Relaxed structures from a DFT study of the asymmetric 46.8° grain boundary (1 -12 8)/(14 -3 2) (Σ19) in CsCl-type NiAl

They can include metastable forms and reference structures, such as a clean host or a free molecule. Learned potentials proposed many of the starting structures, and made any amorphous part.

A form of the boundary (152 Al and 152 Ni atoms), relaxed in r2SCAN:
304
Lattice="10.3254 0 -0.0057 -3.9713 11.4825 0.0125 0.4652 4.2356 30.8561" pbc="T T T"
Al 0 0 0
Ni -1.971 7.162 0.084
Al 0.003 2.862 0.177
Ni -1.969 10.025 0.243
Ni 1.989 1.4 0.441
Al 0.011 5.716 0.355
Al 0.012 8.571 0.552
Ni 2.002 4.266 0.654
Al 0.006 11.42 0.76
Ni 2.007 7.117 0.866
Al 3.977 2.8 0.986
Ni 1.995 9.979 1.105
Al 3.974 5.67 1.232
Ni 5.95 1.336 1.335
Al 3.967 8.528 1.432
Ni 5.955 4.194 1.558
Al 3.961 11.36 1.647
Ni 5.954 7.068 1.726
Al 7.938 2.739 1.814
Ni 5.966 9.925 1.885
Al 7.937 5.604 1.999
Ni 9.942 1.282 2.055
Ni -0.362 4.144 2.247
Al -2.379 8.463 2.152
Al -2.374 11.298 2.327
Ni -0.391 7.004 2.425
Al 1.609 2.692 2.523
Ni -0.394 9.866 2.633
Al 1.612 5.565 2.731
Ni 3.582 1.214 2.82
Al 1.583 8.423 2.953
Ni 3.602 4.074 3.092
Al 1.582 11.253 3.217
Al 5.538 2.607 3.44
Ni 3.553 7.039 3.355
Al 5.538 5.519 3.602
Ni 3.525 9.786 3.613
Ni 7.503 1.153 3.731
Al 5.561 8.393 3.774
Ni 7.51 3.996 3.89
Al 5.55 11.229 3.96
Al 9.52 2.542 4.116
Ni 7.517 6.94 4.078
Ni 1.21 1.105 4.345
Al -0.803 5.41 4.288
Ni -2.774 9.744 4.261
Al -0.805 8.29 4.481
Ni 1.229 3.998 4.574
Al -0.775 11.167 4.695
Ni 1.181 6.881 4.773
Al 3.205 2.462 4.918
Al 3.168 5.483 5.118
Ni 1.188 9.651 5.081
Ni 5.147 0.967 5.417
Ni 5.067 3.98 5.519
Ni 5.184 6.907 5.631
Al 3.168 8.242 5.73
Al 3.181 11.041 5.682
Al 7.051 2.423 5.803
Ni 5.222 9.717 5.774
Al 7.063 5.389 5.898
Ni 9.116 0.969 6.144
Ni 9.033 3.775 6.107
Ni -1.204 6.678 6.245
Al 0.812 2.37 6.343
Al -3.123 11.024 6.302
Al 7.139 8.216 6.39
Ni -1.117 9.649 6.445
Al 0.831 5.296 6.632
Ni 2.763 3.854 6.797
Ni -1.104 12.386 6.849
Al 0.675 8.039 6.915
Al 0.809 10.892 7.353
Al 4.708 2.364 7.476
Al 4.542 5.438 7.526
Ni 6.555 3.923 7.693
Ni 4.85 8.366 7.739
Ni 2.734 12.225 7.689
Al 8.599 5.088 8.027
Ni 2.603 7.092 8.098
Al 8.415 2.325 8.181
Ni 0.166 3.602 8.213
Ni -3.19 12.369 8.221
Ni 6.627 6.493 8.288
Ni -1.488 7.995 8.262
Al 5.15 10.968 8.283
Al 2.233 2.693 8.7
Al -1.423 10.47 8.722
Ni 0.235 6.099 8.763
Al 2.921 9.51 8.763
Al 6.804 8.753 9.239
Ni 5.979 2.402 9.528
Ni -0.315 12.538 9.548
Al 0.556 8.238 9.554
Al 4.542 7.101 9.688
Ni 9.809 1.747 9.941
Al 2.257 5.516 9.927
Ni 1.079 10.486 10.014
Ni 3.469 11.82 9.995
Al 6.284 4.798 10.07
Al 8.532 6.553 10.097
Ni -3.161 10.998 10.283
Ni 4.826 9.485 10.372
Al -0.171 4.167 10.473
Al 3.935 3.286 10.656
Ni -1.515 8.862 10.745
Ni 2.561 7.97 10.87
Al 7.854 2.61 10.957
Al 1.524 1.771 11.09
Ni 6.473 7.102 11.168
Al 1.43 12.503 11.317
Ni 0.309 6.452 11.37
Ni 4.229 5.567 11.541
Al -0.945 11.04 11.547
Al 5.295 11.681 11.58
Ni 8.17 4.898 11.84
Al 2.943 10.22 11.788
Ni 1.912 4.09 11.943
Ni 5.854 3.344 12.134
Al 6.86 9.426 12.061
Al 0.594 8.762 12.203
Ni 9.836 2.578 12.394
Al 4.538 7.936 12.402
Ni 3.421 1.783 12.596
Al 8.558 7.203 12.672
Al 2.248 6.399 12.804
Ni 3.362 12.476 12.806
Ni -2.966 11.714 12.948
Al 6.184 5.615 13.051
Al -0.126 4.867 13.226
Ni 0.987 10.985 13.167
Al 3.837 4.061 13.443
Ni 4.928 10.168 13.426
Ni -1.386 9.479 13.473
Al 7.803 3.298 13.663
Ni 2.584 8.693 13.713
Al 1.448 2.535 13.854
Ni 6.538 7.893 13.943
Ni 0.253 7.143 14.093
Al 1.411 13.259 14.055
Ni 4.207 6.358 14.301
Al 5.384 12.473 14.256
Al -0.992 11.713 14.448
Ni 8.185 5.6 14.516
Ni 1.85 4.835 14.703
Al 2.966 10.934 14.66
Al 6.957 10.161 14.849
Ni 5.81 4.049 14.907
Al 0.595 9.412 15.021
Ni 9.785 3.293 15.1
Ni 3.412 2.528 15.34
Al 4.57 8.618 15.257
Al 8.564 7.873 15.421
Ni 3.39 13.218 15.512
Al 2.232 7.128 15.595
Al 6.207 6.334 15.832
Ni -2.982 12.453 15.753
Ni 0.993 11.696 15.945
Al -0.154 5.584 16.003
Ni 4.952 10.911 16.15
Al 3.837 4.812 16.192
Ni -1.382 10.146 16.337
Al 7.794 4.033 16.405
Al 1.419 3.273 16.596
Ni 2.595 9.387 16.551
Al 5.391 2.487 16.798
Ni 6.55 8.603 16.759
Ni 0.264 7.852 16.909
Al 5.354 13.211 16.999
Ni 4.218 7.053 17.14
Al -1.001 12.448 17.19
Ni 1.874 5.578 17.427
Ni 8.188 6.266 17.379
Al 2.965 11.685 17.41
Al 6.928 10.879 17.626
Ni 5.816 4.76 17.685
Al 0.618 10.131 17.802
Ni 9.768 4.031 17.904
Ni 3.44 3.27 18.046
Al 4.555 9.347 18.049
Al -1.756 8.542 18.181
Ni 3.381 13.963 18.257
Al 2.264 7.809 18.451
Ni -3.034 13.168 18.459
Al 6.208 6.983 18.649
Ni 0.949 12.402 18.719
Al -0.057 6.32 18.792
Ni 4.89 11.655 18.909
Ni -1.367 10.848 19.012
Al 3.859 5.526 19.064
Al 1.507 4.065 19.272
Al 7.747 4.705 19.305
Ni 2.573 10.179 19.312
Al 5.372 3.242 19.536
Ni 6.493 9.293 19.483
Ni 0.329 8.644 19.685
Al 5.278 13.975 19.763
Al -1.052 13.135 19.895
Ni 4.241 7.776 19.982
Ni 8.317 6.884 20.107
Al 2.868 12.46 20.197
Al 6.973 11.578 20.379
Ni 1.976 6.261 20.481
Ni 9.963 4.748 20.569
Ni 5.723 5.259 20.839
Al -1.73 9.193 20.756
Al 0.518 10.947 20.783
Ni 3.333 3.925 20.857
Al 4.545 10.229 20.925
Ni -3.007 13.999 20.912
Al 2.26 8.645 21.164
Ni 7.117 3.207 21.304
Al 6.246 7.508 21.299
Ni 0.823 13.343 21.325
Al -0.002 6.993 21.614
Al 8.225 5.275 22.131
Al 3.881 6.235 22.09
Ni 6.567 9.646 22.089
Al 4.569 13.052 22.152
Ni 9.992 3.376 22.632
Al 1.653 4.777 22.57
Ni 8.291 7.751 22.591
Ni 0.176 9.253 22.564
Ni 6.636 12.144 22.639
Al -1.613 13.42 22.671
Ni 4.199 8.654 22.755
Al -1.797 10.658 22.826
Ni 1.952 7.38 23.113
Ni 4.069 3.52 23.163
Ni 0.248 11.822 23.16
Al 2.261 10.307 23.327
Al 2.095 13.382 23.376
Al 5.993 4.854 23.5
Al 6.127 7.707 23.938
Ni 7.906 3.359 24.003
Ni 4.039 11.891 24.056
Al 5.971 10.45 24.221
Ni 7.919 6.097 24.407
Al -0.337 7.53 24.462
Al 5.991 13.376 24.509
Al 9.926 4.722 24.551
Ni 8.006 9.068 24.607
Ni -2.231 11.971 24.745
Ni -2.314 14.777 24.708
Al -0.261 10.356 24.954
Al -0.249 13.323 25.05
Ni 1.581 6.028 25.079
Al 3.634 7.504 25.123
Al 3.621 4.704 25.171
Ni 1.618 8.838 25.221
Ni 1.735 11.766 25.333
Ni 1.655 14.779 25.436
Al 3.634 10.263 25.735
Ni 5.614 6.095 25.772
Al 3.597 13.283 25.935
Ni 5.621 8.865 26.08
Al 7.577 4.578 26.157
Ni 5.573 11.748 26.278
Al 7.607 7.456 26.372
Ni 5.592 14.641 26.508
Ni 9.576 6.002 26.592
Al 7.606 10.336 26.564
Al -2.718 13.203 26.736
Ni -0.715 8.805 26.774
Al 1.252 4.517 26.893
Ni -0.708 11.75 26.962
Al 1.241 7.353 27.078
Ni -0.701 14.592 27.122
Ni 3.278 5.959 27.24
Al 1.264 10.227 27.25
Al 1.264 13.139 27.413
Ni 3.249 8.707 27.498
Al 5.221 4.493 27.635
Ni 3.2 11.671 27.76
Al 5.22 7.322 27.9
Ni 3.22 14.531 28.032
Al 5.191 10.18 28.121
Ni 7.196 5.879 28.22
Al 5.193 13.054 28.33
Ni 7.193 8.742 28.428
Al 9.176 4.447 28.526
Ni 7.164 11.601 28.605
Al 9.181 7.283 28.701
Ni -3.14 14.464 28.798
Al -1.135 10.141 28.854
Ni 0.836 5.82 28.967
Al -1.136 13.007 29.039
Ni 0.848 8.678 29.127
Al 2.842 4.385 29.206
Ni 0.847 11.552 29.294
Al 2.835 7.217 29.421
Ni 0.852 14.409 29.518
Al 2.828 10.075 29.621
Ni 4.807 5.767 29.748
Al 2.826 12.946 29.866
Ni 4.795 8.628 29.987
Al 6.796 4.326 30.093
Ni 4.8 11.48 30.198
Al 6.791 7.175 30.301
Ni 4.813 14.346 30.411
Al 6.791 10.03 30.498
Ni 8.771 5.721 30.61
Al 6.8 12.883 30.676
Ni 8.774 8.583 30.768

A form of the boundary (154 Al and 154 Ni atoms), relaxed in r2SCAN:
308
Lattice="10.3254 0 0.0029 -3.9713 11.4825 0.0069 -1.8866 -5.1151 31.2482" pbc="T T T"
Ni 0 0 0
Al -1.985 7.169 0.08
Ni 0.018 2.85 0.179
Ni 0.018 5.707 0.348
Al -1.981 10.034 0.259
Al 1.999 1.399 0.456
Ni 0.001 8.574 0.542
Al 1.999 4.257 0.66
Ni 3.989 -0.054 0.757
Al 1.99 7.106 0.87
Ni 3.992 2.806 0.984
Al 1.988 9.973 1.1
Ni 3.987 5.669 1.226
Al 5.958 1.354 1.339
Ni 3.957 8.51 1.438
Al 5.955 4.218 1.536
Ni 7.943 -0.121 1.649
Al 5.951 7.056 1.733
Ni 7.934 2.75 1.81
Al 5.955 9.905 1.9
Ni 7.965 5.615 1.975
Al -0.402 1.288 2.089
Ni -2.363 8.455 2.134
Al -0.393 4.144 2.249
Ni 1.62 -0.17 2.34
Al -0.382 6.988 2.421
Ni 1.588 2.687 2.519
Al -0.376 9.866 2.629
Ni 1.599 5.549 2.742
Al 3.593 1.249 2.84
Ni 1.6 8.397 2.941
Al 3.57 4.106 3.062
Ni 5.58 -0.231 3.209
Al 3.573 6.946 3.317
Ni 5.532 2.704 3.455
Al 3.556 9.786 3.542
Al 7.524 1.201 3.704
Ni 5.513 5.476 3.702
Ni 5.535 8.325 3.834
Al 7.546 4.064 3.858
Ni 9.506 -0.308 3.971
Al -2.779 6.913 4.034
Ni -0.82 2.618 4.174
Al -2.784 9.715 4.201
Ni -0.788 5.417 4.345
Al 1.18 1.108 4.391
Ni -0.753 8.278 4.442
Al 1.182 3.963 4.584
Ni 3.204 -0.304 4.685
Al 1.212 6.851 4.787
Ni 3.177 2.568 4.887
Al 1.21 9.67 5.057
Ni 3.169 5.34 5.177
Al 5.152 1.155 5.266
Ni 3.153 8.154 5.491
Ni 7.054 -0.329 5.636
Ni 7.17 2.58 5.73
Al 5.16 3.932 5.793
Ni 7.194 5.389 5.837
Al 5.15 6.733 5.782
Al 5.079 9.601 5.887
Al 9.065 1.071 6.005
Ni 0.717 -0.532 6.208
Ni -3.21 8.134 6.179
Ni 0.781 2.367 6.376
Al -1.153 6.692 6.366
Al -1.18 9.549 6.429
Al -1.205 3.898 6.48
Ni 0.859 5.33 6.532
Al 2.804 0.988 6.726
Ni 0.853 8.044 6.931
Ni 4.715 -0.442 7.033
Al 2.672 3.738 7.025
Al 2.802 6.566 7.43
Al 2.728 9.566 7.548
Al 6.601 1.092 7.638
Ni 8.606 -0.423 7.789
Ni 6.844 4.037 7.819
Ni 4.677 7.98 7.78
Ni 4.631 2.66 8.074
Al 0.295 0.734 8.156
Ni -1.467 8.051 8.21
Ni 2.276 -0.704 8.349
Al 7.022 6.559 8.253
Al -3.792 9.439 8.26
Ni -1.663 2.189 8.388
Ni 0.512 3.728 8.364
Al 0.528 6.243 8.788
Al 0.251 9.527 8.816
Ni 2.236 1.786 8.855
Al 4.88 5.094 8.863
Al -1.526 4.478 9.327
Ni 2.059 8.098 9.402
Ni 4.06 9.618 9.636
Al 2.529 3.899 9.669
Al 6.532 2.787 9.769
Al 4.273 1.104 9.92
Ni 5.479 7.503 10.064
Ni -2.418 8.986 10.092
Al 8.297 0.508 10.177
Al 0.224 2.278 10.192
Ni 3.138 6.059 10.284
Ni -1.143 6.773 10.389
Ni 6.814 5.176 10.453
Al 1.819 -0.112 10.592
Al 5.941 -1.089 10.712
Ni 0.485 4.624 10.823
Ni 4.556 3.663 10.966
Al -0.451 -1.686 11.057
Ni -1.851 2.812 11.251
Al -0.452 8.999 11.309
Al 3.465 8.203 11.417
Ni 2.358 2.119 11.456
Ni 6.207 1.246 11.594
Al 1.085 6.794 11.61
Al -3.032 7.392 11.668
Al 4.977 5.907 11.924
Ni 3.951 -0.198 12.022
Ni -0.149 0.62 11.954
Al -1.465 5.142 12.132
Ni 7.85 -0.964 12.235
Al 2.609 4.453 12.306
Ni 1.5 -1.701 12.53
Al 6.537 3.623 12.493
Al 0.257 2.921 12.75
Ni 1.485 8.996 12.751
Al 4.264 2.1 12.912
Ni 5.378 8.179 12.91
Al 8.172 1.324 13.132
Ni -0.947 7.417 13.064
Al 1.897 0.581 13.328
Ni 2.998 6.689 13.262
Ni 0.631 5.192 13.536
Ni -3.391 5.869 13.512
Al 5.852 -0.217 13.551
Al -0.526 -0.988 13.764
Ni 4.596 4.378 13.868
Al 3.467 -1.739 13.966
Ni -1.782 3.604 14.009
Ni 2.276 2.842 14.198
Al 3.438 8.962 14.176
Ni 6.203 2.065 14.424
Al -2.935 8.175 14.351
Al 1.038 7.408 14.547
Ni -0.126 1.321 14.601
Ni 3.864 0.546 14.821
Al 4.976 6.638 14.767
Al -1.353 5.859 14.925
Ni 7.816 -0.232 15.01
Al 2.601 5.106 15.135
Ni 1.477 -1.001 15.18
Al 6.586 4.327 15.352
Ni 5.426 -1.755 15.458
Al 0.256 3.593 15.491
Ni -0.939 -2.547 15.626
Al 4.22 2.796 15.761
Ni -0.95 8.144 15.795
Al -2.109 2.062 15.9
Al 1.876 1.283 16.118
Ni 3 7.39 16.072
Ni -3.34 6.621 16.242
Al 5.829 0.53 16.328
Ni 0.613 5.843 16.431
Al -0.499 -0.248 16.485
Al 3.438 -1.019 16.705
Ni 4.602 5.068 16.651
Ni -1.726 4.324 16.828
Al 7.411 -1.785 16.901
Al 1.039 -2.573 17.076
Ni 2.2 3.547 17.055
Ni 6.258 2.785 17.243
Al 1.009 8.129 17.286
Ni -0.12 2.011 17.385
Al 5.002 7.377 17.489
Ni 7.868 0.52 17.741
Ni 3.846 1.197 17.717
Al -1.375 6.606 17.702
Al 2.579 5.808 17.925
Ni 1.478 -0.299 17.99
Al -3.696 5.066 18.12
Ni 5.424 -1.027 18.188
Ni -0.902 -1.79 18.342
Al 0.212 4.289 18.34
Ni 2.992 -2.607 18.501
Al 4.219 3.468 18.502
Ni 2.977 8.09 18.722
Al -2.061 2.766 18.759
Al 1.867 1.936 18.946
Ni -3.373 7.353 19.017
Al 5.941 1.247 19.121
Ni 0.526 6.588 19.23
Al -0.501 0.482 19.328
Ni 4.625 5.77 19.299
Al 7.508 -1.002 19.584
Al 3.391 -0.405 19.642
Ni -1.73 5.144 19.658
Al 1.012 -1.814 19.836
Ni 2.119 4.27 19.796
Al 4.928 -2.61 19.943
Ni 6.328 3.578 20.002
Al 4.928 8.076 20.196
Ni -0.08 2.726 20.286
Ni 3.991 1.766 20.43
Al -1.465 7.479 20.54
Al 2.658 6.501 20.66
Ni -2.337 1.213 20.8
Ni 5.619 -0.383 20.864
Ni 1.338 0.331 20.968
Al 4.252 4.112 21.06
Al -3.821 5.881 21.075
Ni 6.895 -2.596 21.16
Ni -1.002 -1.114 21.188
Al 0.203 5.286 21.333
Al -2.055 3.602 21.484
Ni 0.416 -3.229 21.617
Al 1.948 2.49 21.583
Ni 2.418 -1.708 21.85
Al 6.002 1.911 21.925
Al 4.225 -3.137 22.436
Al -0.404 1.296 22.389
Ni 2.24 4.604 22.398
Al 3.949 0.146 22.464
Ni 3.964 2.661 22.888
Ni 6.139 4.2 22.865
Ni 2.201 7.093 22.904
Al 8.269 -3.05 22.992
Ni 5.943 -1.662 23.043
Al -2.545 -0.17 23
Al 4.181 5.655 23.097
Ni -0.154 3.73 23.178
Ni -2.368 2.352 23.433
Ni -0.201 -1.591 23.472
Ni -4.13 6.813 23.464
Al -2.125 5.298 23.615
Al 1.748 -3.177 23.704
Al 1.674 -0.176 23.823
Al 1.804 2.651 24.227
Ni -0.239 6.832 24.219
Ni 3.623 -1.654 24.321
Al 1.673 5.401 24.526
Ni 3.617 1.06 24.72
Al 5.656 -3.159 24.824
Al 5.682 2.491 24.773
Al 5.629 -0.303 24.887
Ni 3.696 4.023 24.877
Ni 3.76 6.921 25.045
Ni 7.687 -1.745 25.073
Al -4.589 5.318 25.247
Al -0.603 -3.212 25.366
Ni -2.717 1 25.416
Al -0.674 -0.344 25.47
Al -0.683 2.457 25.459
Ni -2.694 3.809 25.523
Ni -2.577 6.719 25.616
Ni 1.323 -1.764 25.761
Al -0.675 5.234 25.986
Ni 1.307 1.049 26.075
Al 3.267 -3.28 26.196
Ni 1.299 3.821 26.365
Al 3.264 -0.462 26.465
Ni 1.273 6.693 26.567
Al 3.295 2.426 26.668
Ni 5.23 -1.888 26.81
Ni 5.265 0.972 26.908
Al 3.296 5.282 26.861
Al 7.26 -3.326 27.051
Ni 5.296 3.771 27.078
Al 7.256 -0.523 27.219
Ni -5.03 6.697 27.281
Ni -1.059 -1.936 27.418
Al -3.069 2.326 27.395
Ni -1.037 0.914 27.55
Al -3.048 5.188 27.549
Al 0.921 -3.397 27.71
Ni -1.056 3.686 27.797
Al 0.904 -0.557 27.935
Ni -1.103 6.62 28.043
Al 0.906 2.283 28.191
Ni 2.876 -2.008 28.312
Al 0.883 5.14 28.412
Ni 2.878 0.84 28.51
Al 4.852 -3.477 28.623
Ni 2.888 3.703 28.733
Al 4.858 -0.598 28.831
Ni 2.856 6.559 28.912
Al 4.869 2.245 29.004
Ni 6.84 -2.066 29.118
Al 4.878 5.101 29.164
Ni -3.488 0.774 29.277
Al -1.479 -3.515 29.352
Ni -3.458 3.639 29.442
Al -1.475 -0.667 29.519
Ni -3.466 6.51 29.603
Al -1.479 2.171 29.717
Ni 0.519 -2.121 29.815
Al -1.482 5.035 29.914
Ni 0.49 0.72 30.027
Al 2.488 -3.583 30.152
Ni 0.484 3.584 30.269
Al 2.486 -0.717 30.383
Ni 0.487 6.443 30.495
Al 2.478 2.132 30.592
Ni 4.476 -2.184 30.71
Al 2.478 4.99 30.797
Ni 4.458 0.682 30.904
Al 6.458 -3.644 30.993
Ni 4.458 3.539 31.073
Al 6.462 -0.779 31.173

A form of the boundary (152 Al and 152 Ni atoms), relaxed in r2SCAN:
304
Lattice="10.3254 0 0.0029 -3.9713 11.4825 0.0062 0.1656 3.9957 30.8333" pbc="T T T"
Al 0 0 0
Ni -1.972 7.169 0.092
Al -0.004 2.854 0.197
Ni -1.967 10.035 0.255
Al 0.007 5.718 0.383
Ni 1.984 1.389 0.46
Al 0.009 8.579 0.574
Ni 1.995 4.252 0.679
Al 0.005 11.424 0.774
Ni 2.011 7.128 0.889
Al 3.976 2.782 0.975
Ni 1.993 9.991 1.115
Al 3.972 5.667 1.208
Ni 5.957 1.33 1.319
Al 3.971 8.547 1.407
Ni 5.955 4.179 1.516
Al 3.961 11.359 1.647
Ni 5.96 7.072 1.681
Al 7.939 2.729 1.81
Ni 5.984 9.953 1.849
Al 7.938 5.598 1.992
Ni 9.936 1.271 2.069
Al -2.379 8.474 2.159
Ni -0.371 4.128 2.269
Al -2.372 11.306 2.358
Ni -0.411 7.015 2.452
Al 1.602 2.67 2.552
Al 1.599 5.563 2.736
Ni -0.402 9.875 2.657
Ni 3.588 1.212 2.85
Al 1.573 8.436 2.97
Ni 3.598 4.04 3.054
Al 1.582 11.251 3.23
Ni 3.556 7.062 3.297
Al 5.55 2.596 3.427
Al 5.554 5.501 3.535
Ni 3.515 9.796 3.621
Ni 7.516 1.141 3.739
Al 5.577 8.447 3.686
Ni 7.527 3.983 3.885
Al 5.552 11.222 3.977
Al 9.531 2.526 4.135
Ni 7.52 6.944 4.072
Al -0.801 5.409 4.302
Ni -2.774 9.756 4.296
Ni 1.205 1.082 4.418
Al -0.813 8.286 4.515
Ni 1.235 3.982 4.602
Al -0.775 11.164 4.734
Ni 1.183 6.898 4.786
Al 3.2 2.462 4.953
Al 3.164 5.468 5.009
Ni 1.188 9.655 5.13
Ni 5.162 0.951 5.415
Ni 5.082 3.983 5.449
Ni 5.229 6.965 5.428
Al 3.169 8.209 5.738
Al 3.186 11.026 5.714
Al 7.086 2.453 5.799
Ni 5.224 9.689 5.777
Al 7.063 5.365 5.898
Ni 9.09 3.765 6.118
Ni 9.125 0.95 6.178
Ni -1.223 6.638 6.283
Al 0.831 2.362 6.405
Al 7.119 8.191 6.406
Al -3.151 11.024 6.407
Ni -1.137 9.643 6.474
Al 0.831 5.308 6.629
Ni 2.805 3.96 6.808
Al 0.645 8.049 6.946
Ni -1.146 12.329 6.912
Al 4.581 5.726 7.236
Al 4.683 2.34 7.398
Al 0.822 10.929 7.463
Ni 2.759 12.384 7.624
Ni 6.489 3.869 7.725
Ni 4.789 8.253 7.719
Al 8.555 4.955 8.053
Ni 2.493 6.947 8.104
Al 8.635 2.181 8.293
Ni 0.242 3.62 8.274
Ni 6.637 6.398 8.331
Ni -1.543 7.936 8.276
Al 5.069 10.827 8.252
Ni -3.384 12.481 8.418
Al 2.317 2.66 8.658
Al -1.47 10.356 8.735
Ni 0.136 6.047 8.756
Al 2.825 9.336 8.805
Ni 4.146 4.327 8.963
Al 6.718 8.631 9.249
Ni 5.765 2.357 9.562
Al 0.472 8.123 9.596
Ni -0.5 12.383 9.629
Al 4.457 6.929 9.661
Al 2.099 5.326 9.935
Ni 3.257 11.729 9.913
Al 6.228 4.708 10.145
Al 8.438 6.459 10.1
Ni 0.933 10.348 10.076
Ni 7.092 10.813 10.249
Ni 4.723 9.387 10.359
Al -0.33 4.074 10.487
Al 3.732 3.091 10.848
Ni -1.591 8.74 10.772
Al 1.226 1.657 10.906
Al 7.711 2.486 10.922
Ni 2.471 7.799 10.884
Ni 6.387 6.994 11.187
Al 1.294 12.385 11.33
Ni 0.181 6.342 11.387
Al 5.199 11.662 11.359
Ni 4.096 5.42 11.514
Al -1.101 10.926 11.566
Ni 8.059 4.763 11.843
Al 2.832 10.102 11.758
Ni 1.689 3.92 11.99
Al 6.736 9.313 12.048
Ni 5.742 3.217 12.176
Al 0.482 8.637 12.225
Ni 9.667 2.468 12.368
Al 4.425 7.803 12.385
Ni -0.772 13.099 12.594
Al 8.439 7.075 12.684
Ni 3.286 12.37 12.739
Al 2.121 6.244 12.807
Ni -3.139 11.628 12.872
Al 6.049 5.489 13.052
Ni 0.861 10.858 13.154
Al -0.27 4.752 13.253
Ni 4.798 10.088 13.331
Al 3.685 3.933 13.453
Ni -1.523 9.348 13.473
Al 7.668 3.179 13.673
Ni 2.465 8.551 13.693
Al 1.281 2.399 13.854
Ni 6.409 7.771 13.93
Al 1.274 13.129 14.034
Ni 0.132 7.01 14.116
Al 5.247 12.355 14.217
Ni 4.065 6.237 14.306
Al -1.137 11.577 14.429
Ni 8.054 5.475 14.526
Al 2.844 10.819 14.62
Ni 1.706 4.695 14.715
Al 6.811 10.05 14.8
Ni 5.662 3.921 14.913
Al 0.47 9.287 15.01
Ni 9.647 3.172 15.113
Al 4.434 8.515 15.216
Ni 3.264 2.399 15.327
Al -1.899 7.749 15.415
Ni 3.265 13.099 15.504
Al 2.094 6.983 15.615
Ni -3.119 12.326 15.717
Al 6.058 6.211 15.82
Ni 0.866 11.576 15.918
Al -0.283 5.447 16.031
Ni 4.822 10.803 16.116
Al 3.684 4.679 16.211
Ni -1.526 10.022 16.304
Al 7.665 3.921 16.401
Ni 2.463 9.261 16.524
Al 1.282 3.143 16.614
Ni 6.396 8.488 16.714
Al 5.254 2.369 16.796
Ni 0.119 7.727 16.901
Al 5.248 13.099 16.977
Ni 4.063 6.946 17.138
Al -1.14 12.319 17.158
Ni 8.052 6.15 17.358
Al 2.844 11.565 17.377
Ni 1.73 5.41 17.5
Al 6.799 10.746 17.578
Ni 5.668 4.64 17.677
Al 0.48 10.009 17.778
Ni 9.667 3.87 17.959
Al 4.407 9.254 18.024
Ni 3.243 3.127 18.092
Al -1.911 8.423 18.147
Ni 7.3 2.399 18.237
Al 2.103 7.695 18.445
Ni -3.139 13.03 18.463
Al 6.046 6.861 18.606
Ni 0.786 12.28 18.655
Al -0.208 6.185 18.783
Ni 4.84 11.578 18.841
Ni -1.53 10.735 18.988
Al 3.696 5.395 19.072
Al 7.63 4.572 19.265
Ni 2.432 10.077 19.317
Ni 6.347 9.156 19.444
Al 5.235 3.112 19.501
Al 1.33 3.836 19.472
Ni 0.141 8.504 19.644
Ni 4.057 7.699 19.946
Al -1.183 13.012 19.909
Al 5.302 13.841 19.925
Al 2.796 12.407 19.983
Ni 8.119 6.758 20.059
Al 6.858 11.424 20.344
Ni 1.806 6.111 20.472
Ni -0.564 4.685 20.582
Al -1.909 9.039 20.73
Al 0.3 10.79 20.686
Ni 5.595 5.15 20.755
Ni 3.271 3.769 20.918
Al 4.43 10.172 20.896
Ni 7.028 3.115 21.202
Al 6.056 7.375 21.235
Al 2.071 8.569 21.17
Ni 0.763 13.14 21.269
Al -0.189 6.867 21.582
Ni 2.382 11.171 21.867
Al 3.704 6.162 22.026
Al 7.998 5.142 22.096
Ni 6.392 9.451 22.075
Al 4.211 12.838 22.173
Ni 9.913 3.017 22.413
Ni -0.109 9.099 22.5
Al -2.107 13.316 22.538
Al 1.459 4.67 22.579
Ni 8.071 7.562 22.555
Ni 6.286 11.878 22.556
Ni 4.035 8.551 22.727
Al -2.027 10.543 22.778
Ni 1.739 7.245 23.112
Ni 0.039 11.629 23.106
Ni 3.769 3.114 23.207
Al 5.706 4.569 23.368
Al 1.845 13.158 23.433
Al 1.947 9.772 23.594
Ni 7.674 3.169 23.919
Al 5.883 7.449 23.885
Ni 3.723 11.538 24.023
Al 5.697 10.189 24.202
Al 9.68 4.474 24.424
Ni 7.665 5.855 24.356
Al -0.591 7.306 24.424
Al 5.697 13.136 24.426
Ni 7.751 8.86 24.548
Ni -2.562 11.733 24.713
Ni -2.597 14.548 24.653
Al -0.535 10.133 24.933
Al -0.558 13.045 25.032
Al 3.342 4.471 25.116
Ni 1.304 5.808 25.054
Al 3.36 7.289 25.093
Ni 1.299 8.533 25.403
Ni 1.446 11.515 25.382
Ni 1.366 14.547 25.415
Ni 5.34 5.843 25.701
Al 3.364 10.03 25.822
Al 3.328 13.035 25.877
Ni 5.345 8.6 26.044
Al 7.303 4.334 26.097
Ni 5.293 11.516 26.228
Al 7.341 7.212 26.316
Ni 5.323 14.416 26.413
Ni 9.302 5.742 26.534
Al 7.329 10.089 26.529
Al -3.003 12.972 26.696
Ni -0.992 8.554 26.759
Al 0.976 4.276 26.854
Ni -0.999 11.514 26.946
Al 0.951 7.051 27.145
Ni -0.987 14.357 27.092
Ni 3.014 5.702 27.209
Al 0.974 9.997 27.295
Al 0.979 12.901 27.403
Ni 2.972 8.436 27.533
Al 4.947 4.247 27.601
Ni 2.93 11.458 27.776
Al 4.955 7.062 27.861
Ni 2.94 14.286 27.98
Al 4.929 9.935 28.095
Ni 6.931 5.622 28.174
Al 4.926 12.828 28.279
Ni 6.939 8.483 28.379
Al 8.901 4.191 28.473
Ni 6.899 11.369 28.562
Al 8.907 7.024 28.672
Al -1.41 9.899 28.838
Ni -3.408 14.227 28.762
Ni 0.544 5.545 28.982
Al -1.411 12.769 29.02
Ni 0.569 8.426 29.149
Al 2.567 4.139 29.184
Ni 0.573 11.319 29.314
Al 2.557 6.951 29.424
Ni 0.571 14.168 29.511
Al 2.556 9.831 29.623
Ni 4.535 5.507 29.716
Ni 4.518 8.369 29.942
Al 2.552 12.716 29.855
Al 6.524 4.074 30.056
Ni 4.533 11.246 30.152
Al 6.519 6.918 30.256
Al 6.521 9.78 30.448
Ni 4.544 14.108 30.37
Ni 8.495 5.463 30.576
Al 6.532 12.644 30.633
Ni 8.501 8.329 30.738
